Relaxed point defects in V12Ni8GeSi3 (R-3m)

Each is one defect in a periodic cell, named by the atoms that it adds and removes. Nearby atoms may have rearranged, and its site needn't be the most stable one. Unless it was free, the lattice is the bulk crystal's, which may come from another functional.

One V vacancy (Ge4Ni32Si12V47, net moment 77.6 μB), relaxed in r2SCAN:
95
Lattice="0 8.6924 6.139 7.5278 -4.3462 6.139 7.5278 4.3462 -6.139" pbc="T T T"
V 6.118 3.527 -2.678
V 8.929 3.538 -2.685
V 7.512 5.99 -2.671
Ni 2.457 1.42 -1.263
Ni 5.072 1.418 -1.266
Ni 9.988 1.413 -1.267
Ni 12.604 1.415 -1.262
Ni 3.762 3.682 -1.263
Ni 11.292 3.684 -1.261
Ni 8.833 7.939 -1.265
Ni 6.244 7.919 -1.237
Ni 7.556 10.191 -1.237
V 7.529 1.64 -1.131
V 5.191 5.693 -1.133
V 9.865 5.697 -1.137
Ni 7.529 4.344 -0.806
Si 3.764 0.001 0
Si 1.879 3.262 0.004
Si 5.645 3.259 0
Si 9.41 3.255 -0.001
Si 7.54 6.511 0.011
Ni 3.761 2.175 0.809
Ni 11.294 2.169 0.805
Ni 7.538 8.687 0.814
V 1.427 0.829 1.142
V 6.103 0.823 1.137
V 8.958 0.819 1.133
V 13.632 0.823 1.136
V 3.76 4.869 1.142
V 11.298 4.865 1.121
V 5.189 7.341 1.124
V 7.528 11.393 1.124
V 9.895 7.326 1.156
Ni 7.526 2.835 1.262
Ni 6.219 5.098 1.267
Ni 8.837 5.097 1.265
V 3.771 0.545 2.678
V 11.295 0.555 2.683
V 2.339 2.996 2.68
V 5.177 2.981 2.678
V 9.884 3.002 2.672
V 12.675 3.037 2.69
V 7.53 7.061 2.679
V 6.118 9.506 2.67
V 8.942 9.507 2.679
Ge 3.768 -2.172 3.071
Ge 7.529 4.343 3.071
Ge 14.997 4.38 3.082
Ge 3.766 10.864 3.067
V 6.12 -0.817 3.465
V 8.94 -0.815 3.461
V 7.532 1.628 3.465
V 2.332 5.71 3.468
V 5.165 5.71 3.454
V 9.88 5.708 3.475
V 3.768 8.15 3.461
V 11.288 8.147 3.475
Ni 6.219 3.59 4.878
Ni 8.84 3.589 4.877
Ni 7.534 5.855 4.872
V 7.526 -2.713 5.002
V 5.181 1.355 5.007
V 9.877 1.358 5.002
V 3.763 3.82 5.002
V 11.307 3.853 4.955
V 13.609 7.84 4.955
V 1.429 7.87 5.006
V 6.108 7.871 5.008
V 8.961 7.865 4.989
Ni 7.534 -0.003 5.332
Ni 3.767 6.519 5.333
Ni 11.308 6.51 5.3
Si 5.65 -1.086 6.14
Si 7.529 2.169 6.14
Si 5.65 5.435 6.138
Si 9.417 5.434 6.138
Si 13.178 5.43 6.117
Si 11.294 8.686 6.138
Si 1.895 5.426 6.15
Ni 7.532 4.346 6.944
V 5.2 2.995 7.26
V 9.867 2.995 7.275
V 7.533 7.044 7.272
Ni 7.523 -1.499 7.415
Ni 6.195 0.77 7.409
Ni 8.824 0.754 7.415
Ni 3.769 5.01 7.404
Ni 11.297 5.008 7.394
Ni 2.458 7.276 7.406
Ni 5.072 7.276 7.401
Ni 9.988 7.272 7.406
Ni 12.603 7.271 7.394
V 7.471 2.716 8.829
V 6.106 5.151 8.811
V 8.931 5.153 8.822

One Ni vacancy (Ge4Ni31Si12V48, net moment 76.1 μB), relaxed in r2SCAN:
95
Lattice="0 8.6924 6.139 7.5278 -4.3462 6.139 7.5278 4.3462 -6.139" pbc="T T T"
V 6.128 3.538 -2.681
V 8.946 3.541 -2.671
V 7.525 6.008 -2.678
Ni 2.464 1.416 -1.263
Ni 5.074 1.417 -1.262
Ni 9.986 1.431 -1.256
Ni 3.77 3.677 -1.263
Ni 11.304 3.688 -1.265
Ni 6.227 7.934 -1.27
Ni 8.806 7.954 -1.302
Ni 7.534 10.198 -1.27
Ni 12.611 1.444 -1.245
V 7.531 1.65 -1.131
V 5.189 5.695 -1.133
V 9.876 5.71 -1.132
Ni 7.536 4.351 -0.804
Si 11.295 0.006 0.001
Si 1.882 3.26 0
Si 5.655 3.259 0.003
Si 9.431 3.281 0.013
Si 7.532 6.526 -0.006
Si 9.406 9.772 -0.006
Ni 3.768 2.171 0.804
Ni 11.302 2.179 0.807
Ni 7.521 8.696 0.802
V 1.44 0.811 1.135
V 6.115 0.816 1.139
V 8.964 0.831 1.144
V 13.633 0.838 1.128
V 3.782 4.867 1.135
V 11.399 4.96 1.13
V 5.189 7.344 1.127
V 9.84 7.357 1.146
V 7.526 11.392 1.127
Ni 7.538 2.838 1.266
Ni 6.233 5.106 1.267
Ni 8.848 5.112 1.268
V 3.773 0.55 2.681
V 11.3 0.548 2.682
V 2.323 3.005 2.665
V 5.174 2.977 2.681
V 9.892 2.997 2.68
V 12.696 2.985 2.682
V 7.512 7.065 2.682
V 6.118 9.506 2.676
V 8.929 9.519 2.682
Ge 7.534 4.344 3.072
Ge 3.769 10.862 3.067
V 12.648 5.737 3.298
V 6.12 -0.822 3.48
V 8.954 -0.823 3.455
V 7.535 1.63 3.48
V 2.324 5.691 3.461
V 5.171 5.694 3.468
V 9.876 5.687 3.475
V 3.764 8.136 3.458
V 11.304 8.161 3.475
Ni 6.223 3.578 4.874
Ni 8.819 3.568 4.894
Ni 7.518 5.848 4.883
V 7.527 -2.687 5.011
V 5.211 1.338 5.007
V 9.854 1.344 5.011
V 3.757 3.804 5.007
V 11.296 3.827 5.002
V 1.426 7.871 5.006
V 6.1 7.865 5.008
V 8.947 7.873 5.007
V 13.626 7.862 5.002
Ni 7.54 -0.007 5.328
Ni 3.764 6.509 5.335
Ni 11.279 6.527 5.35
Si 9.406 5.427 6.14
Si 13.166 5.437 6.11
Si 3.769 8.685 6.142
Si 5.663 -1.011 6.198
Si 7.471 2.12 6.198
Si 5.638 5.404 6.152
Ni 7.528 4.334 6.946
V 5.168 2.86 7.269
V 9.854 2.986 7.267
V 7.527 7.033 7.283
Ni 7.543 -1.52 7.405
Ni 8.852 0.747 7.405
Ni 3.761 4.993 7.407
Ni 11.293 5.005 7.403
Ni 2.458 7.261 7.406
Ni 5.075 7.265 7.405
Ni 9.985 7.274 7.399
Ni 12.604 7.275 7.403
V 7.527 2.724 8.821
V 6.114 5.147 8.819
V 8.94 5.152 8.821
Ge 7.406 0.07 9.11
Ge 3.769 6.515 9.211

One Ge vacancy (Ge3Ni32Si12V48, net moment 82.3 μB), relaxed in r2SCAN:
95
Lattice="0 8.6924 6.139 7.5278 -4.3462 6.139 7.5278 4.3462 -6.139" pbc="T T T"
Ge 3.764 2.173 -3.069
V 6.12 3.534 -2.658
V 8.935 3.534 -2.658
V 7.528 5.971 -2.658
Ni 2.456 1.418 -1.265
Ni 5.08 1.427 -1.251
Ni 9.976 1.427 -1.251
Ni 12.6 1.418 -1.265
Ni 3.776 3.685 -1.251
Ni 11.28 3.685 -1.251
Ni 6.224 7.926 -1.251
Ni 8.832 7.926 -1.251
Ni 7.528 10.203 -1.265
V 7.528 1.635 -1.104
V 5.18 5.702 -1.104
V 9.876 5.702 -1.104
Ni 7.528 4.346 -0.767
Si 3.767 0 0
Si 11.289 0 0
Si 1.884 3.262 0
Si 5.664 3.27 0.037
Si 9.391 3.27 0.037
Si 7.528 6.498 0.037
Si 5.644 9.776 0
Ni 3.762 2.172 0.808
Ni 11.294 2.172 0.808
Ni 7.528 8.695 0.808
V 1.424 0.822 1.139
V 13.631 0.822 1.139
V 7.528 11.394 1.139
V 6.101 0.835 1.159
V 8.954 0.835 1.159
V 3.773 4.867 1.159
V 11.282 4.867 1.159
V 5.2 7.337 1.159
V 9.856 7.337 1.159
Ni 7.528 2.903 1.407
Ni 6.278 5.068 1.407
Ni 8.778 5.068 1.407
V 3.752 0.54 2.684
V 11.304 0.54 2.684
V 2.343 2.979 2.684
V 5.166 2.983 2.688
V 9.89 2.983 2.688
V 12.713 2.979 2.684
V 7.528 7.073 2.688
V 6.119 9.52 2.684
V 8.936 9.52 2.684
Ge 3.764 -2.173 3.069
Ge 0 4.346 3.069
V 6.119 -0.827 3.455
V 8.936 -0.827 3.455
V 7.528 1.619 3.451
V 2.343 5.713 3.455
V 5.166 5.71 3.451
V 9.89 5.71 3.451
V 12.713 5.713 3.455
V 3.752 8.153 3.455
V 11.304 8.153 3.455
Ni 6.278 3.624 4.732
Ni 8.778 3.624 4.732
Ni 7.528 5.79 4.732
V 7.528 -2.701 5
V 5.2 1.355 4.98
V 9.856 1.355 4.98
V 3.773 3.826 4.98
V 11.282 3.826 4.98
V 1.424 7.87 5
V 6.101 7.858 4.98
V 8.954 7.858 4.98
V 13.631 7.87 5
Ni 7.528 -0.003 5.331
Ni 3.762 6.521 5.331
Ni 11.294 6.521 5.331
Si 5.644 -1.084 6.139
Si 7.528 2.194 6.102
Si 1.884 5.43 6.139
Si 5.664 5.422 6.102
Si 9.391 5.422 6.102
Ni 7.528 4.346 6.906
V 5.18 2.991 7.243
V 9.876 2.991 7.243
V 7.528 7.057 7.243
Ni 7.528 -1.51 7.404
Ni 6.224 0.767 7.39
Ni 8.832 0.767 7.39
Ni 3.776 5.007 7.39
Ni 11.28 5.007 7.39
Ni 2.456 7.274 7.404
Ni 5.08 7.265 7.39
Ni 9.976 7.265 7.39
Ni 12.6 7.274 7.404
V 7.528 2.721 8.797
V 6.12 5.159 8.797
V 8.935 5.159 8.797

One Si vacancy (Ge4Ni32Si11V48, net moment 82.3 μB), relaxed in r2SCAN:
95
Lattice="0 8.6924 6.139 7.5278 -4.3462 6.139 7.5278 4.3462 -6.139" pbc="T T T"
V 6.125 3.509 -2.675
V 8.949 3.549 -2.687
V 7.516 5.974 -2.668
Ni 9.99 1.427 -1.279
Ni 12.594 1.427 -1.279
Ni 3.764 3.648 -1.25
Ni 11.292 3.685 -1.259
Ni 6.219 7.936 -1.264
Ni 8.841 7.952 -1.26
Ni 7.52 10.201 -1.267
Ni 2.501 1.297 -1.191
Ni 5.027 1.297 -1.191
V 7.521 1.632 -1.125
V 5.187 5.678 -1.131
V 9.864 5.706 -1.125
Ni 7.518 4.334 -0.805
Si 11.292 0 0
Si 1.895 3.222 0.003
Si 5.633 3.222 0.003
Si 9.41 3.259 -0.001
Si 7.528 6.519 0
Si 5.646 9.779 0.001
Ni 3.764 2.059 0.813
Ni 11.292 2.172 0.807
Ni 7.537 8.704 0.805
V 8.966 0.82 1.142
V 13.617 0.82 1.142
V 11.292 4.879 1.137
V 5.191 7.333 1.125
V 9.869 7.36 1.131
V 7.535 11.407 1.125
V 1.389 0.817 1.161
V 6.139 0.817 1.161
V 3.764 4.853 1.154
Ni 7.535 2.838 1.267
Ni 6.215 5.086 1.26
Ni 8.837 5.103 1.264
V 11.292 0.527 2.687
V 3.764 0.58 2.712
V 2.347 2.97 2.676
V 5.18 2.97 2.676
V 9.884 2.983 2.68
V 12.699 2.983 2.68
V 7.54 7.065 2.668
V 6.107 9.49 2.687
V 8.931 9.53 2.675
Ge 3.764 -2.141 3.035
Ge 7.529 4.346 3.069
Ge 15.054 4.346 3.069
Ge 3.764 10.834 3.104
V 3.764 8.113 3.427
V 6.107 -0.797 3.452
V 8.931 -0.838 3.464
V 7.54 1.628 3.471
V 2.347 5.722 3.463
V 5.18 5.722 3.463
V 9.884 5.709 3.459
V 12.699 5.709 3.459
V 11.292 8.166 3.452
Ni 6.215 3.606 4.879
Ni 8.837 3.59 4.875
Ni 7.535 5.855 4.872
V 7.535 -2.714 5.014
V 9.869 1.332 5.008
V 5.191 1.36 5.014
V 3.764 3.839 4.985
V 11.292 3.814 5.002
V 1.389 7.875 4.978
V 6.139 7.875 4.978
V 8.966 7.873 4.997
V 13.617 7.873 4.997
Ni 7.537 -0.012 5.334
Ni 11.292 6.52 5.332
Ni 3.764 6.633 5.326
Si 5.646 -1.087 6.138
Si 7.528 2.173 6.139
Si 9.41 5.433 6.14
Si 1.895 5.47 6.136
Si 5.633 5.47 6.136
Ni 7.518 4.358 6.944
V 5.187 3.014 7.27
V 9.864 2.986 7.264
V 7.521 7.061 7.264
Ni 2.501 7.395 7.33
Ni 5.027 7.395 7.33
Ni 7.52 -1.508 7.406
Ni 8.841 0.74 7.399
Ni 6.219 0.756 7.403
Ni 3.764 5.044 7.389
Ni 11.292 5.008 7.398
Ni 9.99 7.265 7.418
Ni 12.594 7.265 7.418
V 7.516 2.719 8.807
V 8.949 5.143 8.826
V 6.125 5.184 8.814
